Relaxed structures from a DFT study of these cases:
- bulk polar (Pca21) Hf0.5Zr0.5O2; ordered alloy, stress-free
- bulk NiAs-type WN; stress-free
- a shorted capacitor of polar (Pca21) Hf0.5Zr0.5O2 (111) between N-ended WN(0001) electrodes; 6 cation planes thick, ordered alloy, NiAs-type WN strained to fit the film, abrupt single-domain model

They can include metastable forms, forms that only their symmetry keeps from distorting, and reference structures, such as a clean host or a free molecule. Many lattices were held, and may come from another functional. Learned potentials proposed many of the starting structures, and made any amorphous part.

A periodic stack of film and electrode (12 Hf, 28 N, 48 O, 21 W and 12 Zr atoms), relaxed in r2SCAN+rVV10 with its third lattice vector free:
121
Lattice="-3.4862 6.227 0 -7.2698 0 0 -2.4351 0.1898 28.7761" pbc="T T T"
Hf -1.802 2.822 0.182
O -3.461 1.491 0.419
O -9.041 4.877 0.814
O -7.043 2.552 0.9
O -4.132 6.149 1.512
O -4.655 3.204 1.864
O -6.875 5.736 1.99
O -1.937 2.755 2.258
O -5.517 0.677 2.682
Hf -3.587 1.518 2.687
Zr -7.305 1.619 2.769
Zr -8.706 4.793 2.924
Hf -5.2 4.868 2.958
O -6.958 3.632 3.414
O -1.77 0.702 3.673
O -3.279 4.648 3.767
O -4.125 2.035 4.553
O -8.115 5.366 4.861
O -6.866 1.637 4.966
O -5.39 4.849 5.098
O -9.003 2.82 5.559
Hf -7.047 3.659 5.635
Zr -3.544 3.743 5.74
Zr -1.446 0.687 5.813
Hf -5.206 0.771 5.939
O -10.472 5.75 6.343
O -3.254 0.532 6.731
O -5.265 2.854 6.653
O -7.621 4.16 7.506
O -8.119 1.263 7.78
O -3.078 3.764 7.906
O -5.394 0.738 8.055
O -5.219 4.942 8.515
Hf -10.552 5.793 8.588
Zr -7.025 5.863 8.692
Zr -4.935 2.815 8.777
Hf -8.688 2.882 8.87
O -3.211 1.647 9.291
O -8.754 4.975 9.62
O -6.745 2.642 9.679
O -7.643 0.081 10.452
O -4.358 3.374 10.718
O -6.556 5.902 10.856
O -8.866 2.828 10.984
O -5.235 0.817 11.542
Hf -3.281 1.701 11.531
Zr -7.04 1.767 11.646
Zr -8.396 4.91 11.708
Hf -4.902 5.006 11.852
O -6.671 3.779 12.244
O -10.213 4.685 12.508
O -8.729 0.871 12.642
O -3.919 2.271 13.348
O -7.658 5.591 13.654
O -6.569 1.909 13.84
O -5.086 4.959 13.965
O -8.646 3.103 14.258
Hf -6.813 3.922 14.546
Hf -4.989 0.882 14.635
Zr -10.466 3.882 14.556
Zr -8.239 0.847 14.736
O -10.09 5.884 14.672
O -2.996 1.257 15.448
O -5.006 2.972 15.49
N -7.595 2.125 16.685
N -9.706 3.921 16.725
N -7.01 4.81 16.66
N -11.707 5.742 16.732
N -5.514 0.442 16.76
N -2.967 1.268 16.828
N -4.99 3.04 16.858
W -8.105 3.645 17.966
W -5.488 4.558 18.044
W -10.122 5.438 17.996
W -7.508 6.29 18.048
W -8.665 0.978 18.052
W -6.077 1.867 18.073
W -3.433 2.771 18.117
N -5.57 0.376 19.447
N -7.639 2.182 19.446
N -9.622 3.967 19.423
N -7.045 4.805 19.43
N -2.951 1.252 19.464
N -5.01 3.058 19.474
N -11.662 5.717 19.451
W -8.691 0.999 20.992
W -6.052 1.865 20.975
W -8.114 3.652 20.978
W -5.47 4.546 20.971
W -10.125 5.415 20.974
W -7.515 6.329 20.981
W -3.435 2.741 21.163
N -4.527 1.559 22.433
N -11.216 4.278 22.414
N -7.139 0.689 22.48
N -9.144 2.487 22.487
N -6.521 3.373 22.489
N -8.577 5.129 22.498
N -5.974 6.079 22.522
W -6.023 1.866 23.888
W -8.053 3.644 23.933
W -5.451 4.558 23.895
W -10.147 5.399 23.881
W -8.664 1.021 23.95
W -7.525 6.343 23.953
N -7.076 0.669 25.076
N -4.477 1.616 25.142
N -6.478 3.365 25.107
N -11.168 4.19 25.074
N -8.569 5.136 25.117
N -5.933 6.056 25.181
N -8.904 2.449 25.407
W -10.55 2.736 26.064
O -10.355 4.053 27.536
O -3.57 1.496 27.665
O -8.066 0.915 28.035
O -5.847 3.954 28.01
O -8.032 5.072 28.371
Hf -6.048 5.982 28.392
Zr -9.875 5.918 28.634
Zr -7.636 2.951 28.677
